Relaxed crystal structures

NaReO4 (I41/a), relaxed in PBE:
{"group": "I4_1/a", "origin": 2, "cell": {"a": 5.51, "c": 11.853}, "sites": [["Na", "4b", 0, 0.25, 0.625], ["Re", "4a", 0, 0.25, 0.125], ["O", "16f", 0.125, 0.0208, 0.2083]]}

NaReO4 (F-43m), relaxed in PBE:
{"group": "F-43m", "cell": {"a": 9.316}, "sites": [["Na", "4a", 0, 0, 0], ["Re", "4c", 0.25, 0.25, 0.25], ["O", "16e", 0.1422, 0.1422, 0.1422]]}

Na2ReO4F (P4222), relaxed in PBE:
{"group": "P4_222", "cell": {"a": 8.775, "c": 6.311}, "sites": [["F", "2a", 0, 0, 0], ["Re", "2d", 0.5, 0, 0], ["Na", "4n", 0.1295, 0.1295, 0.25], ["O", "8p", 0.3841, 0.1132, 0.1591]]}

Na2Cr2O7 (C2), relaxed in PBE:
{"group": "C2", "cell": {"a": 10.944, "b": 6.399, "c": 8.354, "beta": 114.72}, "sites": [["Na", "4c", 0.1607, 0.005, 0.1663], ["Cr", "4c", 0.1264, 0.0052, 0.7123], ["O", "4c", 0.0597, 0.0142, 0.855], ["O", "2b", 0, 0.052, 0.5], ["O", "4c", 0.2391, 0.1855, 0.7561], ["O", "4c", 0.1944, 0.7792, 0.7198]]}

Na2Cr2O7 (C2), relaxed in PBE:
{"group": "C2", "cell": {"a": 7.969, "b": 9.758, "c": 9.018, "beta": 126.58}, "sites": [["Na", "2a", 0, 0, 0], ["Na", "2b", 0, 0.0273, 0.5], ["Cr", "4c", 0.9934, 0.2951, 0.8081], ["O", "4c", 0.9848, 0.1539, 0.708], ["O", "2a", 0, 0.2401, 0], ["O", "4c", 0.2021, 0.3821, 0.8806], ["O", "4c", 0.7879, 0.3872, 0.6717]]}

NaReO4 (P6222), relaxed in PBE:
{"group": "P6_222", "cell": {"a": 7.394, "c": 7.976}, "sites": [["Re", "3c", 0.5, 0, 0], ["Na", "3d", 0.5, 0, 0.5], ["O", "12k", 0.7137, 0.1558, 0.1272]]}

NaReO4 (Cmcm), relaxed in PBE:
{"group": "Cmcm", "cell": {"a": 6.135, "b": 9.514, "c": 7.394}, "sites": [["Na", "4a", 0, 0, 0], ["Re", "4c", 0, 0.3512, 0.25], ["O", "8f", 0, 0.2458, 0.059], ["O", "8g", 0.2335, 0.4573, 0.25]]}

NaReO4 (P-1), relaxed in PBE:
{"group": "P-1", "cell": {"a": 7.565, "b": 6.665, "c": 6.86, "alpha": 118.56, "beta": 102.34, "gamma": 87.28}, "sites": [["Na", "2i", 0.8043, 0.856, 0.268], ["Re", "2i", 0.2587, 0.8218, 0.1125], ["O", "2i", 0.136, 0.9201, 0.328], ["O", "2i", 0.4877, 0.8337, 0.2291], ["O", "2i", 0.2255, 0.9921, 0.9811], ["O", "2i", 0.185, 0.5409, 0.9125]]}

Na2Cr2O7 (P-31m), relaxed in PBE:
{"group": "P-31m", "cell": {"a": 5.563, "c": 7.289}, "sites": [["Na", "2c", "1/3", "2/3", 0], ["Cr", "2e", 0, 0, 0.2598], ["O", "1b", 0, 0, 0.5], ["O", "6k", 0.2755, 0, 0.1848]]}

Na2Mo2O7 (P-31m), relaxed in PBE:
{"group": "P-31m", "cell": {"a": 5.653, "c": 7.75}, "sites": [["Na", "2c", "1/3", "2/3", 0], ["Mo", "2e", 0, 0, 0.256], ["O", "1b", 0, 0, 0.5], ["O", "6k", 0.2897, 0, 0.1769]]}
